Relaxed crystal structures

RbSnBr3 (Pnma), relaxed in r2SCAN:
{"group": "Pnma", "cell": {"a": 8.309, "b": 11.388, "c": 7.826}, "sites": [["Rb", "4c", 0.0769, 0.25, 0.9731], ["Sn", "4b", 0, 0, 0.5], ["Br", "4c", 0.4791, 0.25, 0.0949], ["Br", "8d", 0.3008, 0.0477, 0.6934]]}

KSnI3 (Pnma), relaxed in r2SCAN:
{"group": "Pnma", "cell": {"a": 8.819, "b": 11.943, "c": 8.127}, "sites": [["K", "4c", 0.0968, 0.25, 0.9601], ["Sn", "4b", 0, 0, 0.5], ["I", "4c", 0.467, 0.25, 0.1259], ["I", "8d", 0.3096, 0.0596, 0.6805]]}

KSnI3 (Cmcm), relaxed in r2SCAN:
{"group": "Cmcm", "cell": {"a": 4.622, "b": 15.231, "c": 11.833}, "sites": [["K", "4c", 0, 0.2515, 0.25], ["Sn", "4a", 0, 0, 0], ["I", "4c", 0, 0.9266, 0.25], ["I", "8f", 0, 0.6395, 0.0562]]}

KSnI3 (Pnma), relaxed in r2SCAN:
{"group": "Pnma", "cell": {"a": 10.343, "b": 4.669, "c": 17.263}, "sites": [["K", "4c", 0.1102, 0.25, 0.1866], ["Sn", "4c", 0.3232, 0.25, 0.9477], ["I", "4c", 0.1748, 0.25, 0.7964], ["I", "4c", 0.3409, 0.25, 0.5264], ["I", "4c", 0.4912, 0.25, 0.1166]]}

KSnI3 (R-3), relaxed in r2SCAN:
{"group": "R-3", "cell": {"a": 8.398, "c": 23.228}, "sites": [["K", "6c", 0, 0, 0.3585], ["Sn", "6c", 0, 0, 0.1693], ["I", "18f", 0.3131, 0.034, 0.2469]]}
